Relaxed point defects in Dy2NiIr (P21/m)

Each is one defect in a periodic cell, named by the atoms that it adds and removes. Nearby atoms may have rearranged, and its site needn't be the most stable one. Unless it was free, the lattice is the bulk crystal's, which may come from another functional.

One Dy vacancy (Dy23Ir12Ni12), relaxed in r2SCAN:
47
Lattice="5.5911 -8.103 0.0029 -8.2409 0 7.2102 -8.5325 0 -7.2191" pbc="T T T"
Ni -7.088 -1.013 -5.717
Ir -5.657 -3.044 -5.168
Ir -5.661 -7.084 -5.134
Dy -2.865 -7.092 -4.147
Dy -8.472 -3.022 -4.122
Dy -2.876 -3.043 -4.107
Dy -5.596 -5.109 -3.067
Dy -11.189 -0.968 -3.071
Dy -5.661 -1.01 -3.114
Ir -8.454 -5.041 -2.084
Ir -2.812 -5.036 -2.105
Ir -8.392 -1.04 -2.112
Ir -2.872 -0.997 -2.038
Ni -7.217 -7.109 -1.629
Ni -1.505 -7.084 -1.532
Ni -6.949 -3.059 -1.534
Ni -12.567 -3.026 -1.518
Ni -1.404 -3.034 -1.518
Dy -9.748 -3.064 -0.555
Dy -9.789 -7.101 -0.532
Dy 1.373 -7.076 -0.518
Dy -4.189 -3.007 -0.531
Dy 1.391 -3.043 -0.51
Dy -12.582 -5.054 0.524
Dy -6.91 -5.119 0.491
Dy -1.486 -5.097 0.508
Dy -12.513 -0.984 0.509
Dy -7.059 -0.97 0.489
Dy -1.411 -1.016 0.532
Ni -9.744 -5.084 1.483
Ni 1.408 -5.075 1.541
Ni -4.197 -0.981 1.529
Ni -4.165 -5.054 1.576
Ni -9.746 -1.028 1.57
Ir -8.273 -7.095 2.019
Ir -8.308 -3.07 2.007
Ir -2.79 -7.093 2.072
Ir -2.75 -3.007 2.07
Dy 0.01 -7.094 3.077
Dy -5.546 -3.052 3.078
Dy -5.55 -7.084 3.156
Dy -8.318 -5.064 4.098
Dy -2.709 -5.072 4.094
Dy -8.305 -1.014 4.087
Ir -5.519 -1.071 5.143
Ir -5.518 -5.052 5.177
Ni -4.067 -7.08 5.722

One Ni vacancy (Dy24Ir12Ni11), relaxed in r2SCAN:
47
Lattice="5.5911 -8.103 0.0029 -8.2409 0 7.2102 -8.5325 0 -7.2191" pbc="T T T"
Ni -7.139 -1.016 -5.7
Ir -5.652 -7.088 -5.153
Ir -5.679 -3.04 -5.167
Dy -8.487 -3.05 -4.103
Dy -2.893 -3.031 -4.106
Dy -2.88 -7.09 -4.036
Dy -5.642 -5.056 -3.118
Dy -5.656 -1.057 -3.138
Dy -11.237 -1.02 -3.113
Ir -8.438 -5.072 -2.057
Ir -2.88 -5.025 -2.067
Ir -8.477 -1.046 -2.067
Ir -2.862 -1.015 -2.044
Ni -6.985 -7.093 -1.524
Ni -12.589 -3.045 -1.524
Ni -6.977 -3.035 -1.51
Ni -1.386 -3.036 -1.516
Dy -4.144 -7.084 -0.581
Dy -9.782 -7.094 -0.535
Dy 1.517 -7.089 -0.479
Dy -9.782 -3.049 -0.544
Dy -4.201 -3.024 -0.535
Dy 1.395 -3.045 -0.538
Dy -12.561 -5.062 0.539
Dy -6.987 -5.082 0.536
Dy -1.437 -5.023 0.537
Dy -12.578 -1.008 0.521
Dy -7.027 -1.045 0.534
Dy -1.38 -1.014 0.554
Ni -9.788 -5.077 1.512
Ni -4.203 -5.068 1.506
Ni 1.379 -5.061 1.495
Ni -9.793 -1.002 1.493
Ni -4.21 -1.009 1.495
Ir -2.729 -7.084 2.017
Ir -8.327 -3.039 2.047
Ir -8.341 -7.099 2.088
Ir -2.742 -3.037 2.053
Dy -5.558 -7.097 3.127
Dy 0.05 -7.086 3.086
Dy -5.548 -3.035 3.105
Dy -2.705 -5.063 4.096
Dy -8.302 -5.027 4.073
Dy -8.29 -1.008 4.085
Ir -5.523 -5.066 5.163
Ir -5.506 -1.008 5.153
Ni -4.027 -7.088 5.702

One Ir vacancy (Dy24Ir11Ni12), relaxed in r2SCAN:
47
Lattice="5.5911 -8.103 0.0029 -8.2409 0 7.2102 -8.5325 0 -7.2191" pbc="T T T"
Ni -7.169 -1.011 -5.702
Ir -5.68 -7.074 -5.168
Ir -5.68 -2.981 -5.155
Dy -2.89 -7.082 -4.17
Dy -8.486 -3.038 -4.094
Dy -2.901 -3.031 -4.097
Dy -5.647 -5.067 -3.103
Dy -5.671 -1.059 -3.068
Dy -11.236 -0.999 -3.121
Ir -2.866 -5.091 -2.07
Ir -8.458 -0.983 -2.079
Ir -2.879 -1.002 -2.085
Ir -8.455 -5.097 -2.049
Ni -1.375 -7.086 -1.569
Ni -12.577 -3.039 -1.529
Ni -6.974 -3.037 -1.521
Ni -1.394 -3.04 -1.523
Ni -7.011 -7.094 -1.439
Dy 1.399 -7.082 -0.557
Dy -9.765 -3.045 -0.557
Dy -9.802 -7.092 -0.46
Dy -4.207 -7.097 -0.504
Dy -4.178 -3.042 -0.539
Dy 1.407 -3.029 -0.533
Dy -12.59 -5.05 0.51
Dy -1.409 -5.054 0.52
Dy -6.981 -5.009 0.482
Dy -12.574 -1.081 0.48
Dy -6.991 -1.028 0.505
Dy -1.412 -1.013 0.527
Ni -9.817 -5.058 1.503
Ni -4.216 -5.065 1.518
Ni 1.412 -5.046 1.517
Ni -9.793 -1.045 1.516
Ni -4.19 -1.007 1.506
Ir -8.328 -3.094 2.047
Ir -2.719 -7.109 2.059
Ir -2.734 -3.042 2.057
Dy -5.406 -7.096 3.132
Dy 0.053 -7.096 3.105
Dy -5.541 -3.05 3.105
Dy -2.685 -5.069 4.11
Dy -8.32 -5.01 4.14
Dy -8.277 -1.021 4.119
Ir -5.529 -5.069 5.127
Ir -5.514 -0.991 5.172
Ni -4.026 -7.088 5.696
